Relaxed surfaces of Ca3ScSiAlS8 (P21/m)

Miller indices refer to the conventional cell with roughly a = 6.2 Å, b = 8.0 Å, c = 13.7 Å, beta = 90.3°. A slab's termination, or an adsorbate's site, needn't be the most stable one. Unless it was free, the lattice is the bulk crystal's, which may come from another functional.

A (001) slab (2 Al, 6 Ca, 16 S, 2 Sc and 2 Si atoms), relaxed in r2SCAN with the first 10 atoms held:
28
Lattice="6.1857 0 0 0 7.915 0 0 0 28.1827" pbc="T T F"
Si 2.702 1.979 12.017
S 4.808 1.979 12.057
S 1.839 0.281 12.996
S 1.839 3.676 12.996
Ca 3.278 5.936 13.961
Ca 0.127 1.979 14.473
S 4.895 4.157 15.505
S 4.895 7.716 15.505
S 1.906 5.936 16.504
Al 5.846 5.936 16.5
Ca 3.608 1.979 8.15
S 4.821 4.277 8.416
S 4.821 7.595 8.416
S 1.791 5.936 9.272
Si 3.864 5.936 9.397
S 1.843 1.979 10.045
Ca 0.21 4.055 10.711
Ca 0.21 7.818 10.711
S 4.582 5.936 11.446
S 2.034 1.979 16.623
Sc 3.496 0.135 17.611
Sc 3.496 3.823 17.611
S 4.754 5.936 18.52
S 5.022 1.979 18.57
Al 1.059 1.979 18.7
Ca 0.977 5.936 19.562
S 2.127 0.308 19.729
S 2.127 3.649 19.729

A (10-1) slab (4 Al, 12 Ca, 32 S, 4 Sc and 4 Si atoms), relaxed in r2SCAN:
56
Lattice="7.915 0 0 0 15.0832 0 0 0 28.5941" pbc="T T F"
S 5.936 12.108 7.778
S 0.187 8.689 9.172
S 3.77 8.689 9.172
Al 1.979 7.526 9.267
Si 5.936 13.125 9.541
S 5.936 0.12 9.592
Ca 5.936 10.177 9.659
Ca 1.979 10.739 10.234
S 1.979 5.9 10.653
S 5.936 5.935 10.709
S 4.261 12.36 10.833
S 7.612 12.36 10.833
Sc 4.069 7.268 11.552
Sc 7.804 7.268 11.552
Ca 4.102 0.059 11.65
Ca 7.771 0.059 11.65
S 0.261 2.726 11.935
S 3.696 2.726 11.935
S 1.979 8.998 12.387
S 5.936 8.991 12.357
Ca 5.936 4.144 12.898
Si 1.979 2.246 13.055
Ca 5.936 11.764 13.127
S 1.979 0.08 13.314
S 5.936 14.516 13.599
S 4.188 6.281 13.869
S 7.685 6.281 13.869
Al 5.936 7.634 14.254
Al 1.979 10.06 14.34
S 0.23 11.413 14.725
S 3.727 11.413 14.725
S 1.979 3.178 14.995
S 5.936 2.531 15.28
Si 5.936 0.364 15.539
Ca 1.979 5.93 15.467
Ca 1.979 13.55 15.696
S 1.979 8.703 16.237
S 5.936 8.695 16.207
S 4.219 14.967 16.659
S 7.653 14.967 16.659
Ca 0.144 2.552 16.944
Ca 3.813 2.552 16.944
Sc 0.111 10.425 17.042
Sc 3.846 10.425 17.042
S 0.303 5.334 17.761
S 3.654 5.334 17.761
S 1.979 11.759 17.886
S 5.936 11.793 17.941
Ca 5.936 6.955 18.36
Ca 1.979 7.517 18.935
S 1.979 2.49 19.002
Si 1.979 4.569 19.053
Al 5.936 10.168 19.327
S 4.145 9.005 19.422
S 7.728 9.005 19.422
S 1.979 5.586 20.816

A (001) slab (2 Al, 6 Ca, 16 S, 2 Sc and 2 Si atoms), relaxed in r2SCAN with the first 11 atoms held:
28
Lattice="6.1857 0 0 0 7.915 0 0 0 28.1414" pbc="T T F"
Ca 0.127 1.979 11.976
S 4.895 4.157 13.008
S 4.895 7.716 13.008
S 1.906 5.936 14.007
Al 5.846 5.936 14.003
S 1.946 1.979 14.139
Sc 3.363 0 15.076
Sc 3.363 3.957 15.076
S 4.779 5.936 16.012
Al 0.88 1.979 16.149
S 4.819 1.979 16.145
S 1.807 1.979 7.493
Ca 0.018 0.038 8.456
Ca 0.018 3.92 8.456
S 4.607 5.936 8.739
Si 2.556 1.979 9.483
S 4.679 1.979 9.582
S 1.795 0.262 10.51
S 1.795 3.696 10.51
Ca 3.464 5.936 11.293
S 1.821 0.196 17.14
S 1.821 3.762 17.14
Ca 0.412 5.936 18.29
Ca 3.461 1.979 18.606
S 4.822 4.222 19.654
S 4.822 7.65 19.654
Si 3.738 5.936 20.003
S 1.862 5.936 20.675

A (12-1) slab (8 Al, 24 Ca, 64 S, 8 Sc and 8 Si atoms), relaxed in r2SCAN with the first 46 atoms held:
112
Lattice="14.6867 0 0 -5.3621 14.0979 0 0 0 27.6538" pbc="T T F"
Ca -2.207 11.697 11.53
Si 8.418 2.791 11.6
S 1.887 0.139 11.729
S 9.05 0.742 11.697
S 0.149 13.252 11.664
S 7.796 13.368 12.123
Ca 4.266 1.622 12.21
Ca 11.609 1.622 12.21
Al -1.573 7.55 12.153
Sc 1.585 8.671 12.21
Sc 8.928 8.671 12.21
S 10.06 3.975 12.298
Al 4.742 9.792 12.268
S -0.519 2.502 12.723
S 6.644 3.105 12.691
Si 0.113 0.454 12.82
S 3.02 4.09 12.757
Ca 5.376 5.646 12.89
Ca 2.58 12.591 12.992
S 11.221 7.849 13.326
S 3.844 7.983 13.314
S 0.187 6.826 13.351
S 7.745 6.908 13.677
S 4.9 11.246 13.977
S 8.801 10.171 14.339
S 1.424 10.305 14.328
S -2.228 11.328 14.303
Ca 10.065 5.563 14.662
Si 3.207 3.602 14.834
Ca 7.269 12.508 14.764
S 3.839 1.553 14.93
S -5.061 14.064 14.897
S 11.363 0.951 14.963
S 7.947 0.081 15.356
Ca 6.398 2.434 15.444
Ca 13.742 2.434 15.444
Al 7.903 8.362 15.386
Sc 3.717 9.483 15.444
Sc 11.061 9.483 15.444
S 4.85 4.786 15.531
Al -0.468 10.603 15.501
S 1.433 3.917 15.925
S 8.957 3.314 15.957
S 12.496 4.901 15.99
Si 9.59 1.265 16.054
Ca 0.166 6.457 16.124
S 0.917 9.18 7.667
S 4.493 8.72 7.818
S 8.116 9.475 7.823
S 11.674 7.865 8.111
S 8.78 14.08 8.084
Ca 3.142 11.2 8.282
S 1.645 13.569 8.356
Al 2.578 8.129 8.61
S 5.352 12.566 8.564
Si 13.741 1.821 8.853
S -1.648 12.444 8.858
Ca 2.022 0.496 8.971
Ca 9.448 0.67 8.96
S 0.662 3.059 9.032
Al 9.866 8.803 9.039
Sc -0.735 7.953 9.115
S 11.83 2.422 9.317
Ca 5.852 3.879 9.319
Sc 6.541 8.122 9.26
S 4.479 1.609 9.427
S 8.416 3.288 9.493
Ca 7.699 11.747 9.528
Si -0.073 13.652 9.547
Ca 10.648 5.205 9.713
S 5.306 6.202 10.192
S 1.669 6.932 10.18
S 8.801 7.112 10.214
S -1.622 5.955 10.579
S 10.111 10.371 10.674
S 2.96 10.446 11.015
S -0.72 9.385 11.153
S 6.68 9.672 11.216
Ca 0.64 4.711 11.487
Ca -2.681 13.443 16.167
S 5.966 8.482 16.437
S -1.322 8.768 16.5
S 9.685 7.708 16.638
S 2.534 7.783 16.98
S -0.419 12.198 17.075
S 3.844 11.042 17.44
S -3.71 11.222 17.474
S 7.339 11.952 17.462
Ca 1.997 12.949 17.94
Si 12.718 4.502 18.107
Ca 4.946 6.407 18.126
S 9.591 0.768 18.161
S 13.529 2.447 18.227
Ca 12.155 0.177 18.335
S 6.177 1.634 18.337
Sc 6.104 10.031 18.394
Sc -1.306 10.201 18.539
S 2.658 0.997 18.622
Al 2.779 9.351 18.615
Ca 8.56 3.386 18.694
Ca 1.299 3.56 18.683
Si 4.266 2.234 18.8
S -0.394 5.709 18.796
Al 10.067 10.025 19.044
S 7.293 5.588 19.09
S 11 4.585 19.298
Ca 9.503 6.954 19.371
S 0.971 10.288 19.543
S 3.865 4.074 19.57
S 4.529 8.679 19.831
S 8.153 9.434 19.835
S -2.958 8.974 19.987

A (111) slab (6 Al, 18 Ca, 48 S, 6 Sc and 6 Si atoms), relaxed in r2SCAN with the first 33 atoms held:
84
Lattice="10.0454 0 0 3.6983 14.4698 0 0 0 28.7693" pbc="T T F"
S 8.001 12.251 12.048
S 9.844 8.436 12.116
Al 3.556 3.709 12.193
S 1.568 4.762 12.191
S 2.899 1.534 12.33
Sc 10.513 2.453 12.54
Ca 12.362 9.688 12.54
S 8.082 3.372 12.749
S 9.412 0.145 12.888
Al 7.425 1.198 12.886
S 6.678 7.125 13.032
S 4.835 10.94 12.963
Si 8.547 7.932 13.697
S 4.372 4.045 14.262
S 6.042 0.623 14.56
S 11.562 11.34 14.678
Sc 3.586 1.656 14.843
Ca 6.962 4.947 14.811
S 2.785 8.144 14.772
Ca 5.435 8.891 14.843
Ca 8.895 12.336 14.75
Ca 1.975 5.446 14.935
S 8.085 9.638 14.913
Ca 3.908 12.835 14.874
S 9.353 6.442 15.008
S 1.13 2.69 15.125
S 6.498 13.737 15.423
Si 12.368 9.851 15.988
S 6.035 6.843 16.722
S 4.192 10.657 16.653
Al 9.792 2.115 16.799
S 7.804 3.168 16.797
S 12.833 14.41 16.936
S 5.335 6.334 7.498
S 3.603 10.236 7.467
S 6.689 3.052 7.769
Al 7.095 5.188 7.905
Ca 5.99 11.424 8.001
S 3.239 1.79 8.23
Sc 4.278 4.1 8.237
S 1.894 4.958 8.165
S 8.397 12.488 8.154
S 10.604 8.775 8.351
Al 1.508 2.938 8.804
Si 12.426 9.627 9.001
S 8.248 5.635 9.684
S 9.856 2.133 9.942
Ca 9.226 10.632 9.891
Ca 7.79 14.241 10.024
Ca 10.883 6.708 10.108
S 6.57 9.792 10.143
Sc 7.417 3.195 10.246
S 5.269 13.008 10.175
Ca 12.702 13.819 10.247
Ca 5.77 7.189 10.283
S 3.191 8.132 10.421
S 11.864 11.268 10.368
S 5.025 4.358 10.64
S 6.633 0.851 10.806
Si 6.145 11.47 11.386
Ca 8.574 8.075 17.094
Sc 6.714 0.815 17.254
S 4.278 1.737 17.351
S 9.223 12.995 17.507
Al 7.207 14.041 17.524
S 11.057 9.458 17.626
S 2.821 5.831 17.786
Si 4.825 6.438 18.438
S 10.569 2.519 18.942
Ca 3.145 3.441 19.016
S 5.849 13.584 19.203
S 7.842 9.968 19.335
Ca 4.944 10.935 19.271
Sc 13.393 14.435 19.343
Ca 7.971 3.613 19.416
Ca 11.994 7.745 19.539
Ca 10.436 11.573 19.476
S 9.211 6.688 19.62
S 7.37 0.977 19.691
S 5.458 4.8 19.651
S 4.59 8.11 19.736
Si 9.009 8.614 20.311
S 12.88 12.246 20.308
S 10.507 9.349 21.461
